Relaxed structures: amorphous C63Si20H17 at 2.413 g/cm³

A learned potential made each cell by melting and quenching, and DFT then relaxed it at 0 K.

A cell of the glass, at a fixed density (C73H20Si23), relaxed in r2SCAN+rVV10:
116
Lattice="10.2018 0 0 0 10.2018 0 0 0 10.2018" pbc="T T T"
C 8.963 2.158 0.021
C 5.522 6.4 0.065
C 2.92 0.14 0.165
C 4.974 3.432 0.184
H 8.129 7.328 0.218
C 4.166 0.821 0.253
C 6.606 0.266 0.356
C 1.849 8.174 0.431
C 8.598 5.208 0.475
H 7.34 9.676 0.463
C 5.299 10.152 0.521
C 0.527 6.256 0.588
C 5.21 8.679 0.792
H 0.606 1.71 0.858
H 2.655 2.419 0.947
C 2.533 9.219 1.005
C 6.165 3.12 1.098
C 9.87 2.114 1.236
Si 4.016 4.804 1.238
C 1.441 7.068 1.247
C 9.864 5.469 1.318
Si 7.124 4.692 1.494
C 5.632 5.954 1.454
H 10.082 3.126 1.563
C 2.388 2.563 1.985
H 1.682 3.39 2.029
H 0.211 9.594 2.049
C 5.522 8.271 2.142
H 9.615 7.528 2.328
C 2.642 9.22 2.444
C 9.511 10.077 2.417
C 9.573 1.326 2.54
C 5.632 2.658 2.524
C 5.586 6.95 2.528
C 8.616 7.872 2.517
C 1.759 6.895 2.627
H 7.817 7.156 2.621
H 5.741 1.578 2.684
C 10.181 5.14 2.672
C 8.432 9.226 2.692
C 1.911 1.429 2.757
H 8.683 1.739 3.024
Si 3.886 3.157 2.952
C 7.867 4.27 3.089
C 5.917 9.364 3.051
C 2.647 0.239 3.169
C 2.493 8.015 3.223
C 7.181 9.789 3.169
C 1.129 5.771 3.315
C 0.64 1.739 3.399
C 9.181 4.324 3.425
H 5.139 9.992 3.475
H 7.308 0.524 3.68
Si 6.546 3.418 4.019
H 3.888 5.863 3.994
C 0.582 2.687 4.35
Si 5.209 6.477 4.336
H 8.628 6.762 4.413
C 3.124 0.223 4.485
C 9.604 3.56 4.639
C 2.905 8.044 4.576
C 3.631 2.815 4.815
C 1.507 5.387 4.765
H 7.256 1.171 5.051
C 5.935 4.907 5.118
C 3.693 1.321 5.231
Si 1.941 3.545 5.205
C 3.384 9.216 5.156
C 6.918 2.169 5.329
C 8.817 6.434 5.445
Si 10.055 5.099 5.653
Si 1.948 6.962 5.677
C 0.462 8.026 5.791
Si 8.428 3.015 5.942
Si 5.842 8.216 5.869
Si 4.63 3.914 6.061
Si 7.445 5.323 6.174
C 4.434 0.762 6.271
C 9.475 7.526 6.252
H 0.766 8.973 6.257
C 4.269 9.444 6.35
Si 5.689 2.004 6.765
C 1.526 3.409 7.051
C 9.069 1.865 7.197
C 0.118 1.251 7.461
C 1.296 2.022 7.585
C 5.94 7.463 7.602
C 8.979 7.877 7.582
C 7.95 1.262 7.791
Si 3.121 3.998 7.849
C 3.985 8.861 7.812
C 9.06 9.326 7.836
Si 0.371 4.779 7.862
Si 2.621 7.486 7.971
C 0.086 10.096 7.965
C 7.91 10.072 7.953
Si 7.184 3.968 8.112
Si 7.561 6.783 8.115
H 6.953 9.602 8.137
C 6.804 2.104 8.233
H 3.657 9.69 8.423
C 5.091 8.079 8.48
C 2.22 1.599 8.551
C 1.094 9.658 8.84
C 3.296 2.465 8.878
Si 5.294 4.904 9.112
Si 10.159 6.867 9.078
C 1.294 8.259 9.236
C 2.02 0.422 9.304
Si 9.073 3.852 9.399
Si 3.005 5.646 9.372
H 9.318 1.38 9.549
C 8.378 6.451 9.778
C 4.218 2.211 9.867
C 5.229 7.759 9.932
Si 7.119 1.937 10.182

A cell of the glass, at a fixed density (C73H20Si23), relaxed in r2SCAN+rVV10:
116
Lattice="10.2018 0 0 0 10.2018 0 0 0 10.2018" pbc="T T T"
H 10.048 7.602 0.103
C 6.466 0.421 0.408
C 7.496 1.537 0.515
C 5.638 6.891 0.526
Si 9.808 6.221 0.563
C 1.198 0.567 0.789
C 3.322 5.869 0.817
C 0.945 4.809 0.858
C 1.944 8.331 0.869
Si 1.762 2.305 1.043
C 9 3.389 0.985
H 1.846 7.268 0.978
Si 6.882 7.985 1.271
C 8.377 2.13 1.433
C 2.282 5.229 1.477
C 4.512 6.559 1.508
C 3.219 8.828 1.501
Si 4.138 2.67 1.724
C 10.161 4.001 1.793
C 4.296 8.078 1.812
Si 0.692 9.375 2.006
Si 5.791 0.312 2.167
Si 2.873 0.276 2.331
Si 5.918 4.267 2.341
Si 8.164 6.409 2.256
C 5.53 8.712 2.398
C 0.847 2.989 2.519
H 9.755 4.656 2.585
C 8.449 1.535 2.725
C 2.529 4.809 2.788
C 4.342 1.193 2.891
C 4.91 5.825 2.883
Si 9.224 8.221 3.179
C 1.81 3.767 3.325
C 7.231 0.85 3.351
H 2.236 7.337 3.531
Si 9.987 1.954 3.603
C 3.675 5.331 3.584
C 1.642 9.986 3.687
Si 6.345 6.718 3.907
C 5.756 8.468 3.881
Si 7.456 9.34 4.15
Si 6.968 3.561 4.374
Si 2.533 8.485 4.418
C 0.679 0.63 4.551
C 6.621 1.721 4.55
Si 4.704 1.383 4.749
C 4.505 8.661 4.835
C 3.475 5.105 4.899
Si 2.198 3.76 5.084
Si 9.319 3.349 5.245
Si 9.92 7.346 5.236
H 4.546 7.774 5.475
C 7.186 6.554 5.601
C 4.691 9.9 5.739
C 3.378 2.483 5.784
C 0.637 5.818 5.789
C 0.295 0.72 5.893
C 6.166 4.277 5.923
C 1.404 8.059 5.914
C 7.813 9.022 5.947
C 0.574 4.34 5.978
H 2.837 1.629 6.197
C 8.181 7.55 6.221
Si 7.4 1.548 6.281
C 9.329 1.708 6.294
C 7.034 5.403 6.297
H 8.668 9.612 6.292
Si 4.447 4.979 6.369
C 1.532 6.644 6.397
H 3.875 9.956 6.476
Si 6.29 9.782 6.844
C 6.452 3.126 6.945
H 2.087 0.563 7.007
H 0.604 4.082 7.047
H 4.319 7.454 6.98
C 1.081 0.118 7.116
C 3.92 3.29 7.06
C 1.411 8.846 7.146
H 9.482 2.049 7.324
C 5.173 2.558 7.428
C 3.908 6.555 7.437
C 7.631 5.094 7.535
C 2.347 6.637 7.636
C 8.301 7.384 7.821
C 7.257 3.838 7.943
H 9.163 7.985 8.145
C 4.925 1.557 8.311
C 3.062 3.154 8.3
C 8.371 5.953 8.335
C 1.841 8.136 8.251
C 0.608 0.591 8.492
H 9.725 0.418 8.607
H 0.746 1.671 8.567
Si 6.707 8.273 8.618
C 2.127 5.609 8.739
C 4.302 6.495 8.843
C 2.227 4.07 8.855
C 3.64 1.934 9.035
C 7.646 3.326 9.144
H 1.15 5.861 9.138
H 2.998 1.096 9.321
C 5.505 7.003 9.378
C 5.82 1.441 9.524
H 0.384 3.369 9.506
C 8.877 5.372 9.505
C 7.117 2.131 9.576
C 3.282 6.02 9.626
C 1.73 8.807 9.611
C 1.265 10.106 9.665
H 4.96 3.379 9.85
C 1.312 3.699 9.988
C 8.554 4.023 9.964
C 4.681 2.351 10.14
H 8.284 9.514 10.057
C 7.215 9.291 10.165

A cell of the glass, at a fixed density (C71H18Si23), relaxed in r2SCAN+rVV10:
112
Lattice="10.1441 0 0 0 10.1441 0 0 0 10.1441" pbc="T T T"
C 3.07 1.455 0.03
C 5.883 3.407 0.18
Si 0.282 5.928 0.263
C 7.265 3.205 0.372
Si 3.787 6.336 0.479
C 5.567 6.392 0.614
C 3.128 4.55 0.722
Si 8.344 6.58 0.718
C 1.807 8.9 0.714
Si 8.331 8.931 0.768
H 3.437 1.713 1.016
C 5.638 9.857 1.04
Si 0.256 9.89 1.063
C 0.76 2.907 1.308
C 7.809 2.406 1.388
C 5.165 3.251 1.436
H 4.902 0.253 1.638
C 6.854 9.742 1.645
C 3.932 3.847 1.735
Si 1.466 4.604 1.698
C 6.048 6.174 1.912
C 3.307 7.343 1.919
C 2.535 8.496 1.944
C 7.42 5.88 2.148
Si 9.287 2.983 2.23
C 6.972 1.806 2.352
Si 1.045 1.415 2.459
C 5.753 2.459 2.5
C 7.222 0.398 2.784
H 3.438 0.956 2.792
C 3.381 3.802 3.076
C 5.207 6.197 3.083
C 3.958 6.865 3.074
C 9.094 4.486 3.221
C 2.56 9.258 3.174
C 7.875 5.206 3.292
H 8.472 9.034 3.347
C 2.57 0.609 3.359
C 2.179 4.469 3.402
C 9.911 1.906 3.663
C 5.102 2.265 3.727
H 5.266 9.106 3.896
C 7.926 9.83 3.894
C 3.963 2.926 4.031
H 0.276 6.813 4.174
C 5.676 5.674 4.309
C 3.328 7.213 4.267
C 2.683 8.463 4.315
H 5.517 1.546 4.42
C 6.977 5.065 4.452
H 0.276 9.625 4.549
Si 9.77 3.486 4.564
Si 9.387 0.511 4.705
C 2.684 1.106 4.822
C 7.158 9.014 4.92
C 5.674 9.093 4.91
C 3.17 2.375 5.133
Si 1.645 4.441 5.184
C 4.738 5.611 5.368
H 5.337 10.011 5.415
C 3.642 6.541 5.455
H 5.239 8.264 5.464
C 7.27 4.331 5.629
C 2.215 8.929 5.566
Si 0.271 6.863 5.662
C 2.226 0.169 5.84
C 7.795 8.233 5.816
H 7.257 1.892 5.867
C 8.533 3.588 5.959
C 9.202 8.118 6.228
C 2.796 3.345 6.315
H 7.157 7.523 6.342
C 4.955 4.641 6.351
C 9.162 1.099 6.515
C 8.077 2.198 6.546
C 1.778 7.831 6.518
H 10.112 1.653 6.646
C 6.243 4.151 6.614
C 3.034 7.013 6.648
Si 9.893 4.862 6.747
C 2.035 0.607 7.131
C 3.904 4.062 7.089
C 9.797 8.85 7.204
H 5.951 8.328 7.567
Si 2.016 2.304 7.659
C 1.054 8.501 7.74
C 9.173 10.134 7.655
H 4.645 6.368 7.821
C 7.416 2.387 7.903
C 6.402 3.48 7.853
C 3.638 6.766 7.88
H 4.729 1.609 8.087
H 6.632 5.858 8.155
C 1.701 9.836 8.204
C 6.781 1.131 8.427
C 5.458 0.898 8.455
C 4.152 3.999 8.48
H 8.532 4.772 8.464
C 6.336 8.412 8.587
Si 1.186 4.632 8.665
Si 7.702 9.7 8.724
C 5.48 3.731 8.936
Si 0.188 0.52 9.036
Si 8.414 3.404 9.107
C 3.051 6.933 9.1
C 2.808 2.46 9.313
Si 6.674 6.741 9.326
Si 5.096 9.495 9.445
C 2.993 3.927 9.452
Si 1.415 7.625 9.455
Si 0.358 2.688 9.658
Si 2.862 9.848 9.674

A cell of the glass, at a fixed density (C72H20Si23), relaxed in r2SCAN+rVV10:
115
Lattice="10.1753 0 0 0 10.1753 0 0 0 10.1753" pbc="T T T"
C 1.328 7.841 0.078
C 2.37 0.362 0.379
Si 0.919 3.357 0.363
C 8.422 1.152 0.745
C 6.126 9.304 0.711
H 8.646 2.208 0.926
Si 9.798 5.942 0.936
H 2.798 9.682 0.892
C 4.468 2.955 1.048
C 7.398 8.481 0.981
C 4.763 1.573 1.055
H 6.886 4.228 1.14
Si 3.017 5.77 1.306
H 5.665 6.301 1.28
C 1.332 4.925 1.532
H 7.048 7.607 1.539
C 1.62 8.017 1.46
C 8.952 0.246 1.669
Si 1.392 1.592 1.675
C 8.451 9.134 1.872
C 5.561 9.619 2.006
C 5.01 0.772 2.142
C 6.987 4.785 2.073
C 2.651 7.348 2.071
C 8.469 5.329 2.208
C 5.759 5.755 2.232
C 4.404 3.584 2.28
C 0.041 0.558 2.422
C 4.343 5.071 2.481
H 9.032 4.507 2.679
Si 0.731 9.046 2.746
H 6.91 4.035 2.863
H 2.991 9.73 3.048
C 9.086 8.462 3.087
C 5.878 8.878 3.128
C 1.632 2.539 3.307
Si 1.797 4.38 3.345
C 5.098 1.451 3.364
C 4.731 2.803 3.425
C 2.871 7.661 3.43
Si 8.469 6.726 3.483
Si 6.166 7.089 3.51
C 2.41 9.063 3.703
C 3.59 5.276 3.859
Si 0.051 1.497 4.033
H 2.444 2.174 3.951
C 6.087 0.924 4.22
C 3.148 6.654 4.324
C 6.322 9.651 4.298
C 5.137 3.459 4.604
Si 8.226 9.443 4.574
C 7.018 1.834 4.661
H 8.897 3.694 4.691
H 5.544 6.953 4.84
C 8.414 1.274 4.881
C 6.426 3.117 5.021
C 4.286 4.552 5.145
H 0.676 7.966 5.097
H 5.923 9.263 5.238
Si 9.387 5.923 5.405
Si 1.291 5.123 5.511
Si 2.556 9.471 5.469
H 3.436 4.007 5.616
C 8.579 4.189 5.626
C 7.086 4.185 5.674
C 2.435 6.729 5.654
Si 1.518 1.281 5.801
C 1.482 7.925 5.836
C 4.959 5.3 6.342
C 6.36 5.162 6.374
Si 8.607 7.905 6.379
C 4.128 9.28 6.412
H 4.547 8.28 6.547
Si 8.63 1.616 6.702
H 4.341 1.145 6.842
C 9.135 3.443 6.888
C 4.745 0.144 6.991
Si 0.933 3.278 7.037
C 2.953 6.579 7.038
C 1.025 7.892 7.229
Si 0.192 0.271 7.259
C 4.124 5.922 7.403
Si 7.63 6.04 7.385
C 9.95 8.617 7.544
H 6.961 8.842 7.528
H 3.935 3.578 7.691
C 2.014 7.215 7.944
C 7.409 1.355 8.043
Si 6.269 10.058 8.02
C 8.508 4.252 8.053
H 0.776 5.083 8.349
C 3.967 2.891 8.532
C 6.685 2.551 8.598
C 7.268 3.792 8.743
C 2.87 1.98 8.82
C 1.438 2.36 8.758
C 4.209 5.775 8.883
C 0.54 1.1 8.963
C 9.429 8.862 9.007
C 5.284 2.326 9.065
C 7.054 6.388 9.088
H 6.193 7.069 9.132
Si 8.772 0.655 9.234
Si 9.812 4.673 9.256
C 6.518 4.98 9.257
C 5.182 4.828 9.447
C 2.155 7.119 9.353
C 3.314 0.975 9.61
C 3.24 6.259 9.743
C 1.139 0.032 9.789
C 4.648 3.48 9.804
C 0.535 8.982 9.772
C 5.725 9.981 9.769
C 4.824 1.031 9.875
Si 8.417 7.512 9.949

A cell of the glass, at a fixed density (C73H20Si23), relaxed in r2SCAN+rVV10:
116
Lattice="10.2018 0 0 0 10.2018 0 0 0 10.2018" pbc="T T T"
C 8.565 6.981 0.001
C 3.398 5.437 0.094
H 1.003 7.112 0.169
H 9.636 7.053 0.245
Si 0.1 10.04 0.228
Si 2.879 1.122 0.253
C 6.597 2.544 0.279
H 4.943 8.532 0.44
C 2.855 8.817 0.5
C 2.189 2.737 0.941
Si 8.319 5.322 0.913
C 1.848 9.741 0.892
C 4.482 0.445 0.959
Si 5.515 3.916 0.978
C 7.351 10.099 1.036
C 4.24 9.086 1.065
Si 9.738 2.842 1.395
C 3.166 5.938 1.404
H 0.83 6.233 1.495
H 2.775 6.969 1.466
Si 7.784 1.68 1.625
C 0.937 5.157 1.582
H 6.225 6.127 1.739
C 6.705 5.14 1.773
H 6.976 8.142 1.991
C 1.139 2.167 2.103
C 2.895 3.52 2.115
C 9.723 4.665 2.056
C 2.363 4.998 2.215
C 7.337 9.156 2.181
Si 0.98 0.305 2.434
C 4.762 0.895 2.398
H 4.602 6.669 2.387
C 4.367 3.488 2.458
C 4.54 8.784 2.513
C 4.905 2.171 2.918
C 4.768 7.525 3.044
C 2.056 2.821 3.172
C 4.863 9.928 3.227
C 7.87 9.398 3.408
Si 6.854 4.81 3.623
H 2.266 7.951 3.583
H 2.661 2.025 3.652
Si 9.243 4.745 3.83
C 2.301 5.168 3.779
Si 8.083 0.963 3.925
C 1.64 3.878 4.063
H 7.892 8.582 4.13
Si 4.191 4.64 4.202
C 1.463 7.6 4.231
Si 5.911 2.71 4.373
C 1.409 6.226 4.403
C 5.186 7.292 4.358
C 1.129 10.161 4.427
C 5.621 5.898 4.663
C 5.037 9.779 4.667
C 0.545 3.985 4.912
C 0.708 8.691 4.866
C 0.343 5.452 5.095
Si 10.044 1.243 5.241
C 5.19 8.401 5.24
Si 3.069 0.56 5.313
C 6.826 1.417 5.311
C 4.576 3.344 5.496
C 5.825 0.387 5.619
H 2.866 8.099 5.712
C 9.968 8.436 5.89
C 0.416 2.925 5.959
C 6.252 5.641 6.034
H 7.318 5.889 6.046
C 3.633 2.35 6.066
H 1.449 2.667 6.23
C 9.944 5.807 6.351
C 9.662 7.131 6.563
C 5.525 8.582 6.611
C 2.939 8.5 6.719
C 9.155 9.373 6.672
C 9.315 0.618 6.825
H 5.816 6.317 6.778
Si 5.841 4.026 6.898
C 2.873 9.842 6.88
C 5.857 9.938 6.87
Si 7.585 1.518 7.063
H 2.15 5.514 7.086
C 10.056 3.459 7.257
C 9.56 4.812 7.299
C 3.316 2.464 7.403
C 8.403 8.684 7.6
C 8.87 7.381 7.681
C 7.041 3.033 7.814
C 5.396 7.767 7.802
C 2.888 5.588 7.892
Si 3.606 7.339 7.995
C 6.612 0.154 8.14
Si 4.016 4.1 8.145
Si 2.605 0.937 8.157
Si 0.281 0.992 8.325
C 0.022 2.782 8.455
C 8.871 5.176 8.487
C 7.373 9.071 8.549
H 0.858 7.124 8.615
C 8.636 6.505 8.746
C 6.301 8.004 8.772
H 2.091 8.887 8.839
H 8.238 2.161 9.254
C 7.55 3.029 9.255
C 2.251 5.646 9.285
C 1.546 6.986 9.448
C 2.618 8.106 9.414
C 8.583 4.198 9.594
H 6.203 7.511 9.737
C 9.913 3.451 9.759
C 4.333 4.495 9.915
Si 6.041 0.77 10.068
Si 1.313 4.241 10.181
Si 8.358 8.891 10.173
